Relaxed crystal structures

RbCaBr3 (Pnma), relaxed in r2SCAN:
{"group": "Pnma", "cell": {"a": 9.661, "b": 4.374, "c": 16.096}, "sites": [["Rb", "4c", 0.0733, 0.25, 0.1776], ["Ca", "4c", 0.3306, 0.25, 0.944], ["Br", "4c", 0.2056, 0.25, 0.7867], ["Br", "4c", 0.3346, 0.25, 0.5093], ["Br", "4c", 0.48, 0.25, 0.1031]]}

Rb3OCl (Pnma), relaxed in r2SCAN:
{"group": "Pnma", "cell": {"a": 8.719, "b": 4.316, "c": 15.729}, "sites": [["Rb", "4c", 0.0211, 0.25, 0.0955], ["Rb", "4c", 0.1682, 0.25, 0.5035], ["Rb", "4c", 0.3025, 0.25, 0.7916], ["O", "4c", 0.1753, 0.25, 0.9399], ["Cl", "4c", 0.4081, 0.25, 0.1751]]}

CsCaI3 (Pnma), relaxed in r2SCAN:
{"group": "Pnma", "cell": {"a": 10.737, "b": 4.714, "c": 17.784}, "sites": [["Cs", "4c", 0.0678, 0.25, 0.1737], ["Ca", "4c", 0.3384, 0.25, 0.9434], ["I", "4c", 0.2155, 0.25, 0.7887], ["I", "4c", 0.3299, 0.25, 0.5039], ["I", "4c", 0.4745, 0.25, 0.1028]]}

CsBaI3 (Pnma), relaxed in r2SCAN:
{"group": "Pnma", "cell": {"a": 9.33, "b": 5.333, "c": 20.422}, "sites": [["Cs", "4c", 0.1305, 0.25, 0.1994], ["Ba", "4c", 0.2644, 0.25, 0.9567], ["I", "4c", 0.1705, 0.25, 0.7946], ["I", "4c", 0.3684, 0.25, 0.5518], ["I", "4c", 0.5099, 0.25, 0.0922]]}
